Relaxed point defects in NiPdSi (P4/nmm)

Each is one defect in a periodic cell, named by the atoms that it adds and removes. Nearby atoms may have rearranged, and its site needn't be the most stable one. Unless it was free, the lattice is the bulk crystal's, which may come from another functional.

One Ni vacancy (Ni15Pd16Si16), relaxed in r2SCAN:
47
Lattice="0 7.0629 -6.0462 7.0629 0 -6.0462 0 -7.0629 -6.0462" pbc="T T T"
Pd 5.342 0 -15.956
Si 5.292 0 -13.55
Si 5.302 -3.542 -13.547
Si 1.712 0 -13.531
Si 5.302 3.542 -13.547
Ni 5.295 -1.768 -12.092
Ni 3.511 0 -12.1
Ni 5.295 1.768 -12.092
Si 3.521 -1.76 -10.638
Si 3.521 1.76 -10.638
Pd 1.762 -3.539 -9.884
Pd 5.301 -3.523 -9.884
Pd 1.721 0 -9.91
Pd 5.291 0 -9.881
Pd 1.762 3.539 -9.884
Pd 5.301 3.523 -9.884
Pd 3.539 -5.301 -8.254
Pd 0 -1.771 -8.258
Pd 3.523 -1.762 -8.254
Pd 0 1.771 -8.258
Pd 3.523 1.762 -8.254
Pd 3.539 5.301 -8.254
Si 1.76 -3.542 -7.501
Si 1.771 0 -7.504
Si 5.351 0 -7.485
Si 1.76 3.542 -7.501
Ni 3.552 0 -6.054
Ni 1.738 -5.325 -6.046
Ni 0 -3.552 -6.039
Ni 3.531 -3.531 -6.046
Ni 1.768 -1.768 -6.046
Ni 5.325 -1.738 -6.046
Ni 0 0 -6.046
Ni 5.325 1.738 -6.046
Ni 1.768 1.768 -6.046
Ni 3.531 3.531 -6.046
Ni 0 3.552 -6.039
Ni 1.738 5.325 -6.046
Si 0 -5.351 -4.607
Si 0 -1.771 -4.588
Si 3.542 -1.76 -4.592
Si 0 1.771 -4.588
Si 3.542 1.76 -4.592
Si 0 5.351 -4.607
Pd 1.771 0 -3.834
Pd 0 -1.721 -2.183
Pd 0 1.721 -2.183
